Relaxed structures: P-6m2 NbN(10-12) on Fm-3m Tl2PtCl6(100)

5 cells of NbN(10-12) on 2 of Tl2PtCl6(100), with [4-2-2-3] along [011]; the film is strained by +4.7% and +4.0% in the plane and −1.8% along its normal. The learned potential PET-MAD placed the film on the substrate, for up to three pairs of terminations. DFT then relaxed up to 6 Å on each side of the interface, with the rest of the substrate held and the rest of the film rigid, and the same atoms of each slab alone.

The interface (48 Cl, 50 N, 50 Nb, 8 Pt and 16 Tl atoms), relaxed in r2SCAN+rVV10:
172
Lattice="6.8572 0 0 0 13.7145 0 0 0 46.08" pbc="T T F"
Cl 3.421 3.421 7.006
Cl 3.421 10.279 7.006
Tl 3.414 -0.001 7.333
Tl 3.414 6.856 7.333
Pt 3.425 3.422 9.342
Pt 3.425 10.28 9.342
Cl 1.784 1.765 9.368
Cl 5.074 1.772 9.355
Cl 1.772 5.069 9.363
Cl 5.062 5.084 9.359
Cl 1.784 8.622 9.368
Cl 5.074 8.629 9.355
Cl 1.772 11.927 9.363
Cl 5.062 11.941 9.359
Cl 3.431 3.424 11.682
Cl 3.431 10.281 11.682
Tl 0.006 3.426 11.787
Tl 0.006 10.283 11.787
Tl 3.431 6.853 11.855
Cl 6.855 6.856 11.932
Tl 3.431 13.71 11.855
Cl 6.855 13.713 11.932
Pt 0 0 14.268
Cl 1.646 1.646 14.268
Cl 5.212 1.646 14.268
Cl 1.646 5.212 14.268
Cl 5.212 5.212 14.268
Pt 0 6.857 14.268
Cl 1.646 8.503 14.268
Cl 5.212 8.503 14.268
Cl 1.646 12.069 14.268
Cl 5.212 12.069 14.268
Cl 0 0 16.595
Cl 0 6.857 16.595
Tl 3.429 0 16.692
Tl 0 3.429 16.692
Tl 3.429 6.857 16.692
Tl 0 10.286 16.692
Cl 3.429 3.429 16.79
Cl 3.429 10.286 16.79
Cl 1.783 1.783 19.117
Cl 5.074 1.783 19.117
Pt 3.429 3.429 19.117
Cl 1.783 5.074 19.117
Cl 5.074 5.074 19.117
Cl 1.783 8.64 19.117
Cl 5.074 8.64 19.117
Pt 3.429 10.286 19.117
Cl 1.783 11.931 19.117
Cl 5.074 11.931 19.117
Cl 3.474 10.336 21.443
Tl 3.227 13.705 21.441
Cl 3.426 3.444 21.47
Tl 6.755 3.748 21.463
Cl 0.131 6.946 21.466
Tl 6.84 10.603 21.495
Tl 3.486 6.981 21.579
Cl 6.193 0.054 22.143
Cl 1.571 9.12 23.708
Pt 0.074 7.364 23.792
Cl 5.455 5.593 23.942
Cl 2.046 12.965 24.354
Tl 5.16 1.242 24.483
Cl 1.134 2.75 25.912
Cl 2.645 5.431 25.946
Cl 3.962 8.158 25.95
Cl 5.35 10.947 25.902
Pt 0.343 13.507 25.932
Tl 0.446 7.951 26.259
Cl 6.355 5.19 27.095
Cl 2.265 10.718 27.062
Cl 3.715 13.594 27.103
Nb 0.313 1.437 27.846
Nb 4.463 9.658 27.849
Nb 5.858 12.466 27.812
Nb 1.726 4.18 27.866
Nb 3.114 6.896 27.878
N 6.355 10.43 28.746
N 2.243 2.232 28.756
N 3.616 4.928 28.768
N 4.993 7.696 28.771
N 0.845 13.201 28.804
Nb 4.325 1.26 29.043
Nb 5.619 3.872 29.049
Nb 0.15 6.71 29.034
Nb 1.481 9.375 29.011
Nb 2.879 12.178 29.019
N 0.854 4.609 29.826
N 2.228 7.351 29.82
N 3.588 10.102 29.801
N 4.97 12.867 29.828
N 6.345 1.871 29.881
Nb 1.535 0.857 30.305
Nb 2.897 3.591 30.312
Nb 4.273 6.331 30.316
Nb 5.646 9.085 30.301
Nb 0.154 11.827 30.299
N 3.594 1.547 31.106
N 4.965 4.28 31.109
N 6.332 7.02 31.091
N 0.848 9.759 31.085
N 2.221 12.51 31.087
Nb 5.623 0.525 31.5
Nb 0.135 3.263 31.5
Nb 1.503 6.006 31.491
Nb 2.873 8.751 31.485
Nb 4.243 11.501 31.482
N 0.81 1.215 32.325
N 2.165 3.966 32.323
N 3.541 6.705 32.32
N 4.906 9.451 32.313
N 6.282 12.187 32.315
Nb 2.874 0.183 32.742
Nb 4.249 2.924 32.749
Nb 5.618 5.666 32.744
Nb 0.134 8.409 32.743
Nb 1.502 11.151 32.737
N 4.91 0.877 33.554
N 6.281 3.62 33.554
N 0.795 6.363 33.554
N 2.167 9.106 33.554
N 3.538 11.848 33.554
Nb 1.477 2.594 33.959
Nb 2.848 5.337 33.959
Nb 4.22 8.079 33.959
Nb 5.591 10.822 33.959
Nb 0.105 13.565 33.959
N 2.12 0.557 34.744
N 3.492 3.3 34.744
N 4.863 6.043 34.744
N 6.235 8.786 34.744
N 0.749 11.529 34.744
Nb 5.584 2.253 35.205
Nb 0.098 4.996 35.205
Nb 1.47 7.739 35.205
Nb 2.841 10.482 35.205
Nb 4.212 13.225 35.205
N 6.239 0.21 36.044
N 0.754 2.953 36.044
N 2.125 5.696 36.044
N 3.497 8.439 36.044
N 4.868 11.182 36.044
Nb 2.789 1.936 36.388
Nb 4.16 4.679 36.388
Nb 5.532 7.422 36.388
Nb 0.046 10.165 36.388
Nb 1.417 12.908 36.388
N 4.787 2.649 37.123
N 6.158 5.392 37.123
N 0.672 8.135 37.123
N 2.044 10.878 37.123
N 3.415 13.621 37.123
Nb 0.126 1.556 37.777
Nb 1.498 4.299 37.777
Nb 2.869 7.042 37.777
Nb 4.241 9.785 37.777
Nb 5.612 12.528 37.777
N 2.117 2.275 38.362
N 3.488 5.018 38.362
N 4.86 7.761 38.362
N 6.231 10.504 38.362
N 0.745 13.246 38.362
Nb 4.102 1.28 38.819
Nb 5.474 4.023 38.819
Nb 6.845 6.766 38.819
Nb 1.359 9.509 38.819
Nb 2.731 12.252 38.819
N 5.693 2.198 39.5
N 0.208 4.941 39.5
N 1.579 7.684 39.5
N 2.951 10.427 39.5
N 4.322 13.17 39.5

The strained slab of P-6m2 NbN(10-12) alone (50 N and 50 Nb atoms), relaxed in r2SCAN+rVV10:
100
Lattice="6.8572 0 0 0 13.7145 0 0 0 25.6" pbc="T T F"
Nb 0.468 2.317 7.022
Nb 1.84 5.06 7.022
Nb 3.211 7.803 7.022
Nb 4.583 10.546 7.022
Nb 5.954 13.289 7.022
N 1.12 0.27 7.808
N 2.492 3.013 7.808
N 3.863 5.756 7.808
N 5.234 8.499 7.808
N 6.606 11.242 7.808
Nb 4.568 1.967 8.08
Nb 5.94 4.71 8.08
Nb 0.454 7.452 8.08
Nb 1.825 10.195 8.08
Nb 3.197 12.938 8.08
N 6.651 2.645 8.94
N 1.165 5.388 8.94
N 2.537 8.131 8.94
N 3.908 10.873 8.94
N 5.279 13.616 8.94
Nb 1.831 1.625 9.346
Nb 3.202 4.368 9.346
Nb 4.574 7.111 9.346
Nb 5.945 9.854 9.346
Nb 0.459 12.597 9.346
N 3.89 2.309 10.165
N 5.261 5.052 10.165
N 6.633 7.795 10.165
N 1.147 10.538 10.165
N 2.519 13.28 10.165
Nb 5.903 1.303 10.57
Nb 0.417 4.046 10.57
Nb 1.789 6.789 10.57
Nb 3.16 9.532 10.57
Nb 4.532 12.275 10.57
N 1.093 1.993 11.392
N 2.464 4.736 11.392
N 3.836 7.479 11.392
N 5.207 10.221 11.392
N 6.579 12.964 11.392
Nb 3.161 0.959 11.803
Nb 4.533 3.701 11.803
Nb 5.904 6.444 11.803
Nb 0.418 9.187 11.803
Nb 1.79 11.93 11.803
N 5.199 1.653 12.623
N 6.57 4.396 12.623
N 1.085 7.139 12.623
N 2.456 9.882 12.623
N 3.828 12.625 12.623
Nb 0.395 0.627 13.028
Nb 1.766 3.37 13.028
Nb 3.137 6.112 13.028
Nb 4.509 8.855 13.028
Nb 5.88 11.598 13.028
N 2.41 1.333 13.813
N 3.781 4.076 13.813
N 5.152 6.819 13.813
N 6.524 9.562 13.813
N 1.038 12.305 13.813
Nb 4.502 0.286 14.273
Nb 5.873 3.029 14.273
Nb 0.387 5.772 14.273
Nb 1.759 8.515 14.273
Nb 3.13 11.258 14.273
N 6.529 0.986 15.113
N 1.043 3.729 15.113
N 2.414 6.472 15.113
N 3.786 9.215 15.113
N 5.157 11.958 15.113
Nb 3.078 2.712 15.456
Nb 4.45 5.455 15.456
Nb 5.821 8.198 15.456
Nb 0.335 10.941 15.456
Nb 1.707 13.684 15.456
N 3.705 0.682 16.192
N 5.076 3.425 16.192
N 6.447 6.168 16.192
N 0.962 8.911 16.192
N 2.333 11.654 16.192
Nb 0.415 2.332 16.846
Nb 1.787 5.075 16.846
Nb 3.158 7.818 16.846
Nb 4.53 10.561 16.846
Nb 5.901 13.304 16.846
N 1.035 0.308 17.43
N 2.406 3.051 17.43
N 3.778 5.794 17.43
N 5.149 8.537 17.43
N 6.521 11.28 17.43
Nb 4.392 2.056 17.887
Nb 5.763 4.799 17.887
Nb 0.277 7.542 17.887
Nb 1.649 10.285 17.887
Nb 3.02 13.028 17.887
N 4.611 0.231 18.569
N 5.983 2.974 18.569
N 0.497 5.717 18.569
N 1.868 8.46 18.569
N 3.24 11.203 18.569
